Relaxed structures from a DFT study of Al(CH3CH(CH2)CH3)3I adsorbed on Al-terminated Al3Ti(110)

They can include metastable forms and reference structures, such as a clean host or a free molecule. Learned potentials proposed many of the starting structures, and made any amorphous part.

A slab (Al89C12H27ITi24), relaxed in rev-vdW-DF2 with the first 64 atoms held:
153
Lattice="13.8447 0 0 -3.1364 13.4847 0 0 0 30" pbc="T T F"
Al 2.4 0.843 6
Al 9.322 0.843 6
Al 0.277 2.528 6
Al 7.2 2.528 6
Al 5.077 4.214 6
Al 11.999 4.214 6
Al 2.954 5.9 6
Al 9.877 5.9 6
Al 0.832 7.585 6
Al 7.754 7.585 6
Al -1.291 9.271 6
Al 5.631 9.271 6
Al 3.509 10.956 6
Al 10.431 10.956 6
Al 1.386 12.642 6
Al 8.309 12.642 6
Al 0 0 7.355
Ti 6.922 0 7.355
Al 4.8 1.686 7.355
Ti 11.722 1.686 7.355
Ti 2.677 3.371 7.355
Al 9.599 3.371 7.355
Al 0.554 5.057 7.355
Ti 7.477 5.057 7.355
Ti -1.568 6.742 7.355
Al 5.354 6.742 7.355
Ti 3.232 8.428 7.355
Al 10.154 8.428 7.355
Al 1.109 10.114 7.355
Ti 8.031 10.114 7.355
Ti -1.014 11.799 7.355
Al 5.909 11.799 7.355
Al 2.4 0.843 8.71
Al 9.322 0.843 8.71
Al 0.277 2.528 8.71
Al 7.2 2.528 8.71
Al 5.077 4.214 8.71
Al 11.999 4.214 8.71
Al 2.954 5.9 8.71
Al 9.877 5.9 8.71
Al 0.832 7.585 8.71
Al 7.754 7.585 8.71
Al -1.291 9.271 8.71
Al 5.631 9.271 8.71
Al 3.509 10.956 8.71
Al 10.431 10.956 8.71
Al 1.386 12.642 8.71
Al 8.309 12.642 8.71
Ti 0 0 10.066
Al 6.922 0 10.066
Ti 4.8 1.686 10.066
Al 11.722 1.686 10.066
Al 2.677 3.371 10.066
Ti 9.599 3.371 10.066
Ti 0.554 5.057 10.066
Al 7.477 5.057 10.066
Al -1.568 6.742 10.066
Ti 5.354 6.742 10.066
Al 3.232 8.428 10.066
Ti 10.154 8.428 10.066
Ti 1.109 10.114 10.066
Al 8.031 10.114 10.066
Al -1.014 11.799 10.066
Ti 5.909 11.799 10.066
Al 9.321 0.842 11.412
Al 2.395 0.852 11.377
Al 0.273 2.53 11.417
Al 7.199 2.525 11.412
Al 5.076 4.212 11.417
Al 11.999 4.215 11.417
Al 2.954 5.901 11.418
Al 9.878 5.899 11.417
Al 0.835 7.589 11.419
Al 7.757 7.581 11.413
Al -1.289 9.274 11.418
Al 5.636 9.267 11.391
Al 3.512 10.957 11.398
Al 10.432 10.957 11.417
Al 1.385 12.648 11.417
Al 8.306 12.641 11.418
Ti 11.716 1.685 12.781
Ti 2.673 3.375 12.776
Ti 7.475 5.047 12.784
Ti -1.564 6.748 12.784
Ti 3.242 8.433 12.774
Ti 8.036 10.106 12.775
Ti -1.018 11.814 12.762
Ti 3.787 13.476 12.758
Al 4.788 1.666 12.965
Al 9.598 3.367 12.979
Al 0.555 5.065 12.97
Al 5.355 6.732 12.968
Al 10.16 8.43 12.968
Al 1.12 10.14 12.999
Al 5.907 11.787 12.973
Al 10.693 13.48 12.965
Al 2.369 0.864 14.013
Al 5.647 9.244 14.031
Al 9.313 0.833 14.059
Al 0.264 2.539 14.064
Al 7.191 2.506 14.062
Al 5.074 4.208 14.069
Al 11.998 4.219 14.066
Al 2.955 5.908 14.072
Al 9.881 5.898 14.066
Al 0.839 7.595 14.071
Al 7.767 7.575 14.058
Al -1.287 9.286 14.072
Al 3.53 10.951 14.08
Al 10.436 10.958 14.068
Al 8.307 12.639 14.071
Al 1.4 12.655 14.168
H 5.393 9.5 16.138
H 4.276 11.764 16.216
H 3.074 10.411 16.367
I 0.872 12.999 16.824
H 6.478 1.43 16.875
C 3.929 10.927 16.863
H 8.662 0.086 16.975
C 5.06 9.939 17.13
H 6.679 11.4 17.057
H 1.077 9.662 17.235
H 9.504 1.593 17.421
H 7.328 2.911 17.402
H 3.727 8.252 17.503
C 6.309 10.595 17.71
C 8.964 0.721 17.828
C 6.812 2.003 17.758
H 7.117 9.857 17.831
H 5.414 7.984 18.019
H 0.076 8.386 17.968
C 4.611 8.734 17.952
C 0.48 9.4 18.123
H -0.372 10.099 18.161
H 5.908 2.318 18.302
H 9.672 0.141 18.439
Al 3.009 11.896 18.401
C 7.739 1.157 18.634
H 6.099 11.034 18.699
H 4.347 9.038 18.977
H 2.148 8.767 19.303
C 3.876 13.455 19.296
H 8.11 1.82 19.441
C 1.304 9.471 19.413
C 1.877 10.874 19.687
H 1.034 11.554 19.932
H 6.215 0.372 19.954
H 4.584 12.969 20.002
H 0.088 7.956 20.434
C 0.459 8.981 20.596
H 2.468 10.832 20.625
H -0.415 9.638 20.741
H 1.04 8.991 21.53

A slab (Al89C12H27ITi24), relaxed in rev-vdW-DF2 with the first 64 atoms held:
153
Lattice="13.8447 0 0 -3.1364 13.4847 0 0 0 30" pbc="T T F"
Al 2.4 0.843 6
Al 9.322 0.843 6
Al 0.277 2.528 6
Al 7.2 2.528 6
Al 5.077 4.214 6
Al 11.999 4.214 6
Al 2.954 5.9 6
Al 9.877 5.9 6
Al 0.832 7.585 6
Al 7.754 7.585 6
Al -1.291 9.271 6
Al 5.631 9.271 6
Al 3.509 10.956 6
Al 10.431 10.956 6
Al 1.386 12.642 6
Al 8.309 12.642 6
Al 0 0 7.355
Ti 6.922 0 7.355
Al 4.8 1.686 7.355
Ti 11.722 1.686 7.355
Ti 2.677 3.371 7.355
Al 9.599 3.371 7.355
Al 0.554 5.057 7.355
Ti 7.477 5.057 7.355
Ti -1.568 6.742 7.355
Al 5.354 6.742 7.355
Ti 3.232 8.428 7.355
Al 10.154 8.428 7.355
Al 1.109 10.114 7.355
Ti 8.031 10.114 7.355
Ti -1.014 11.799 7.355
Al 5.909 11.799 7.355
Al 2.4 0.843 8.71
Al 9.322 0.843 8.71
Al 0.277 2.528 8.71
Al 7.2 2.528 8.71
Al 5.077 4.214 8.71
Al 11.999 4.214 8.71
Al 2.954 5.9 8.71
Al 9.877 5.9 8.71
Al 0.832 7.585 8.71
Al 7.754 7.585 8.71
Al -1.291 9.271 8.71
Al 5.631 9.271 8.71
Al 3.509 10.956 8.71
Al 10.431 10.956 8.71
Al 1.386 12.642 8.71
Al 8.309 12.642 8.71
Ti 0 0 10.066
Al 6.922 0 10.066
Ti 4.8 1.686 10.066
Al 11.722 1.686 10.066
Al 2.677 3.371 10.066
Ti 9.599 3.371 10.066
Ti 0.554 5.057 10.066
Al 7.477 5.057 10.066
Al -1.568 6.742 10.066
Ti 5.354 6.742 10.066
Al 3.232 8.428 10.066
Ti 10.154 8.428 10.066
Ti 1.109 10.114 10.066
Al 8.031 10.114 10.066
Al -1.014 11.799 10.066
Ti 5.909 11.799 10.066
Al 2.401 0.842 11.418
Al 9.324 0.842 11.395
Al 0.28 2.527 11.417
Al 7.204 2.535 11.413
Al 5.075 4.217 11.406
Al 12.003 4.209 11.391
Al 2.952 5.901 11.412
Al 9.876 5.9 11.43
Al 0.829 7.585 11.417
Al 7.75 7.588 11.389
Al -1.292 9.267 11.418
Al 5.628 9.272 11.414
Al 3.508 10.959 11.419
Al 10.431 10.953 11.416
Al 1.387 12.644 11.42
Al 8.31 12.64 11.414
Ti 6.932 0.014 12.782
Ti 11.723 1.68 12.779
Ti 2.68 3.372 12.782
Ti 7.467 5.072 12.751
Ti 12.275 6.726 12.77
Ti 3.226 8.431 12.777
Ti 8.029 10.11 12.777
Ti -1.015 11.793 12.784
Al 4.804 1.691 12.994
Al 9.597 3.387 12.977
Al 0.563 5.057 12.963
Al 5.34 6.744 12.956
Al 10.143 8.399 12.986
Al 1.107 10.113 12.972
Al 5.906 11.794 12.964
Al -3.133 13.48 12.966
Al 9.326 0.821 14.038
Al 12.02 4.207 14.03
Al 7.725 7.584 14.025
Al 2.402 0.837 14.068
Al 0.283 2.52 14.067
Al 7.204 2.548 14.104
Al 5.083 4.235 14.053
Al 2.951 5.903 14.063
Al 0.824 7.581 14.067
Al -1.295 9.252 14.068
Al 5.621 9.275 14.064
Al 10.434 10.948 14.065
Al 3.507 10.966 14.07
Al 1.391 12.643 14.07
Al 8.317 12.633 14.063
Al 9.86 5.894 14.209
H 8.409 3.306 15.921
H 8.934 0.958 16.246
H 6.374 5.841 16.257
H 6.879 2.559 16.538
H 4.364 7.514 16.558
C 7.934 2.804 16.797
I 10.023 5.939 16.945
H 10.668 2.518 17.141
H 6.818 8.194 17.138
C 8.712 1.55 17.184
H 5.369 4.722 17.177
C 6.169 5.488 17.29
H 6.958 0.303 17.523
H 3.527 6.323 17.585
C 4.264 7.143 17.594
C 10.074 1.866 17.801
C 7.877 0.608 18.05
H 10.65 0.944 17.976
Al 7.755 4.474 17.953
C 5.622 6.662 18.119
C 6.613 7.827 18.16
H 3.853 7.964 18.204
H 5.305 13.183 18.306
H 7.578 7.533 18.6
H 6.216 8.673 18.744
H 9.955 2.383 18.767
H 7.58 1.1 18.989
H 5.47 6.313 19.159
H 5.819 3.15 19.541
C 8.245 4.544 19.88
H 9.343 4.511 20.005
H 7.944 5.551 20.235
H 8.014 2.503 20.537
C 6.076 3.423 20.58
C 7.592 3.493 20.795
H 5.611 4.401 20.79
H 5.605 2.679 21.241
C 7.91 3.751 22.271
H 8.996 3.781 22.442
H 7.495 4.722 22.588
H 7.483 2.971 22.923

A slab (Al89C12H27ITi24), relaxed in rev-vdW-DF2 with the first 64 atoms held:
153
Lattice="13.8447 0 0 -3.1364 13.4847 0 0 0 30" pbc="T T F"
Al 2.4 0.843 6
Al 9.322 0.843 6
Al 0.277 2.528 6
Al 7.2 2.528 6
Al 5.077 4.214 6
Al 11.999 4.214 6
Al 2.954 5.9 6
Al 9.877 5.9 6
Al 0.832 7.585 6
Al 7.754 7.585 6
Al -1.291 9.271 6
Al 5.631 9.271 6
Al 3.509 10.956 6
Al 10.431 10.956 6
Al 1.386 12.642 6
Al 8.309 12.642 6
Al 0 0 7.355
Ti 6.922 0 7.355
Al 4.8 1.686 7.355
Ti 11.722 1.686 7.355
Ti 2.677 3.371 7.355
Al 9.599 3.371 7.355
Al 0.554 5.057 7.355
Ti 7.477 5.057 7.355
Ti -1.568 6.742 7.355
Al 5.354 6.742 7.355
Ti 3.232 8.428 7.355
Al 10.154 8.428 7.355
Al 1.109 10.114 7.355
Ti 8.031 10.114 7.355
Ti -1.014 11.799 7.355
Al 5.909 11.799 7.355
Al 2.4 0.843 8.71
Al 9.322 0.843 8.71
Al 0.277 2.528 8.71
Al 7.2 2.528 8.71
Al 5.077 4.214 8.71
Al 11.999 4.214 8.71
Al 2.954 5.9 8.71
Al 9.877 5.9 8.71
Al 0.832 7.585 8.71
Al 7.754 7.585 8.71
Al -1.291 9.271 8.71
Al 5.631 9.271 8.71
Al 3.509 10.956 8.71
Al 10.431 10.956 8.71
Al 1.386 12.642 8.71
Al 8.309 12.642 8.71
Ti 0 0 10.066
Al 6.922 0 10.066
Ti 4.8 1.686 10.066
Al 11.722 1.686 10.066
Al 2.677 3.371 10.066
Ti 9.599 3.371 10.066
Ti 0.554 5.057 10.066
Al 7.477 5.057 10.066
Al -1.568 6.742 10.066
Ti 5.354 6.742 10.066
Al 3.232 8.428 10.066
Ti 10.154 8.428 10.066
Ti 1.109 10.114 10.066
Al 8.031 10.114 10.066
Al -1.014 11.799 10.066
Ti 5.909 11.799 10.066
Al 2.399 0.846 11.418
Al 9.326 0.842 11.418
Al 0.279 2.53 11.418
Al 7.203 2.519 11.375
Al 5.077 4.205 11.411
Al 12.002 4.215 11.416
Al 2.95 5.9 11.403
Al 9.876 5.899 11.417
Al 0.827 7.589 11.392
Al 7.752 7.582 11.417
Al -1.294 9.275 11.414
Al 5.629 9.268 11.41
Al 3.508 10.956 11.417
Al 10.43 10.957 11.416
Al 1.387 12.645 11.417
Al 8.309 12.641 11.416
Ti 11.728 1.687 12.782
Ti 2.676 3.381 12.76
Ti 7.481 5.043 12.762
Ti 12.272 6.75 12.775
Ti 3.222 8.425 12.771
Ti 8.027 10.107 12.782
Ti -1.012 11.809 12.785
Ti 3.791 13.482 12.775
Al 0.004 0.006 12.975
Al 4.811 1.705 12.955
Al 9.616 3.377 12.964
Al 0.558 5.072 12.976
Al 5.34 6.715 13.008
Al 10.148 8.427 12.969
Al 1.108 10.126 12.967
Al 5.91 11.793 12.973
Al 7.233 2.509 14.011
Al 0.816 7.612 14.031
Al 9.336 0.832 14.064
Al 2.41 0.867 14.072
Al 0.288 2.538 14.069
Al 12.001 4.217 14.067
Al 2.934 5.908 14.098
Al 9.872 5.898 14.07
Al 7.751 7.571 14.069
Al -1.304 9.28 14.06
Al 5.623 9.262 14.055
Al 3.506 10.949 14.067
Al 10.426 10.958 14.065
Al 8.312 12.637 14.066
Al 1.389 12.651 14.07
Al 5.067 4.197 14.153
H 2.485 5.07 16.239
H 1.11 7.333 16.18
H 3.44 6.624 16.287
H 0.095 5.091 16.638
I 5.526 3.639 16.803
C 2.695 5.992 16.826
H 6.102 6.756 16.939
H 5.995 9.264 16.893
C 1.409 6.767 17.115
H 4.397 8.547 17.218
H 2.553 2.633 17.436
C 0.231 5.847 17.43
H -0.704 6.422 17.512
H 8.102 8.114 17.517
C 5.415 8.668 17.621
C 6.091 7.323 17.895
H 2.376 8.558 17.922
H 0.959 3.061 18.107
H 1.549 1.387 18.214
C 1.58 7.847 18.184
C 1.856 2.444 18.271
C 7.556 7.545 18.29
H 0.646 8.416 18.316
H 0.39 5.317 18.381
Al 3.83 5.324 18.382
H 8.074 6.584 18.433
H 5.342 9.265 18.546
C 5.322 6.511 18.959
H 4.503 2.003 19.1
H 1.835 7.398 19.159
H 7.622 8.108 19.236
H 6.024 5.825 19.472
C 2.517 2.753 19.62
H 3.423 0.775 19.796
C 2.901 4.241 19.775
H 4.971 7.197 19.755
C 3.719 1.835 19.854
H 1.974 4.825 19.952
H 1.775 2.51 20.405
H 3.484 4.359 20.708
H 4.163 2.01 20.846

A slab (Al89C12H27ITi24), relaxed in rev-vdW-DF2 with the first 64 atoms held:
153
Lattice="13.8447 0 0 -3.1364 13.4847 0 0 0 30" pbc="T T F"
Al 2.4 0.843 6
Al 9.322 0.843 6
Al 0.277 2.528 6
Al 7.2 2.528 6
Al 5.077 4.214 6
Al 11.999 4.214 6
Al 2.954 5.9 6
Al 9.877 5.9 6
Al 0.832 7.585 6
Al 7.754 7.585 6
Al -1.291 9.271 6
Al 5.631 9.271 6
Al 3.509 10.956 6
Al 10.431 10.956 6
Al 1.386 12.642 6
Al 8.309 12.642 6
Al 0 0 7.355
Ti 6.922 0 7.355
Al 4.8 1.686 7.355
Ti 11.722 1.686 7.355
Ti 2.677 3.371 7.355
Al 9.599 3.371 7.355
Al 0.554 5.057 7.355
Ti 7.477 5.057 7.355
Ti -1.568 6.742 7.355
Al 5.354 6.742 7.355
Ti 3.232 8.428 7.355
Al 10.154 8.428 7.355
Al 1.109 10.114 7.355
Ti 8.031 10.114 7.355
Ti -1.014 11.799 7.355
Al 5.909 11.799 7.355
Al 2.4 0.843 8.71
Al 9.322 0.843 8.71
Al 0.277 2.528 8.71
Al 7.2 2.528 8.71
Al 5.077 4.214 8.71
Al 11.999 4.214 8.71
Al 2.954 5.9 8.71
Al 9.877 5.9 8.71
Al 0.832 7.585 8.71
Al 7.754 7.585 8.71
Al -1.291 9.271 8.71
Al 5.631 9.271 8.71
Al 3.509 10.956 8.71
Al 10.431 10.956 8.71
Al 1.386 12.642 8.71
Al 8.309 12.642 8.71
Ti 0 0 10.066
Al 6.922 0 10.066
Ti 4.8 1.686 10.066
Al 11.722 1.686 10.066
Al 2.677 3.371 10.066
Ti 9.599 3.371 10.066
Ti 0.554 5.057 10.066
Al 7.477 5.057 10.066
Al -1.568 6.742 10.066
Ti 5.354 6.742 10.066
Al 3.232 8.428 10.066
Ti 10.154 8.428 10.066
Ti 1.109 10.114 10.066
Al 8.031 10.114 10.066
Al -1.014 11.799 10.066
Ti 5.909 11.799 10.066
Al 2.401 0.84 11.419
Al 9.322 0.847 11.416
Al 0.281 2.527 11.415
Al 7.2 2.532 11.417
Al 5.079 4.214 11.417
Al 12.003 4.21 11.389
Al 2.957 5.899 11.41
Al 9.877 5.899 11.432
Al 0.833 7.582 11.408
Al 7.75 7.59 11.392
Al -1.296 9.265 11.414
Al 5.628 9.273 11.417
Al 3.507 10.958 11.418
Al 10.429 10.957 11.396
Al 1.385 12.64 11.42
Al 8.307 12.645 11.413
Ti 6.924 0.006 12.784
Ti 11.724 1.689 12.778
Ti 2.683 3.369 12.776
Ti 7.477 5.073 12.77
Ti -1.56 6.727 12.751
Ti 3.228 8.428 12.782
Ti 8.03 10.12 12.778
Ti -1.023 11.787 12.783
Al 0.003 0.007 12.964
Al 4.802 1.687 12.972
Al 9.612 3.403 12.985
Al 0.57 5.056 12.955
Al 5.346 6.743 12.963
Al 10.157 8.414 12.978
Al 1.106 10.11 12.994
Al 5.906 11.805 12.966
Al 12.03 4.216 14.027
Al 7.733 7.59 14.029
Al 10.429 10.981 14.04
Al 2.402 0.835 14.069
Al 9.32 0.852 14.065
Al 0.287 2.525 14.065
Al 7.205 2.548 14.068
Al 5.084 4.219 14.066
Al 2.957 5.898 14.06
Al 0.823 7.566 14.056
Al -1.296 9.255 14.104
Al 5.627 9.279 14.066
Al 3.507 10.962 14.068
Al 1.382 12.642 14.07
Al 8.301 12.651 14.063
Al 9.891 5.907 14.214
H 11.371 8.453 15.893
H -0.467 5.961 16.291
H 10.79 10.835 16.274
H 1.5 4.283 16.489
H -1.036 9.3 16.598
H 8.99 9.159 16.708
C -2.08 8.968 16.801
I 9.808 5.753 16.951
H 0.54 7.15 17.117
C 10.879 10.153 17.173
H 2.442 5.532 17.343
C -0.219 6.357 17.301
H 12.963 3.655 17.383
C 1.713 4.715 17.483
C 9.452 9.736 17.526
H 8.82 10.619 17.713
Al 12.009 7.323 17.972
H -1.326 11.354 17.968
H 2.196 3.932 18.092
C 0.422 5.232 18.129
C -2.332 11.016 18.264
C -0.557 4.076 18.351
H 9.436 9.107 18.43
H 10.899 11.907 18.47
H -0.094 3.263 18.932
H 12.383 4.404 18.885
H 0.693 5.641 19.12
H -2.236 10.446 19.201
H 0.264 8.345 19.569
C 11.507 7.343 19.901
H 10.824 6.5 20.116
H 10.913 8.254 20.11
C -0.137 8.407 20.596
H -0.633 6.326 20.749
H -0.606 9.398 20.711
C -1.151 7.295 20.882
H 0.72 8.363 21.285
C -1.62 7.367 22.339
H 11.709 8.323 22.528
H 11.517 6.556 22.567
H -0.776 7.293 23.044
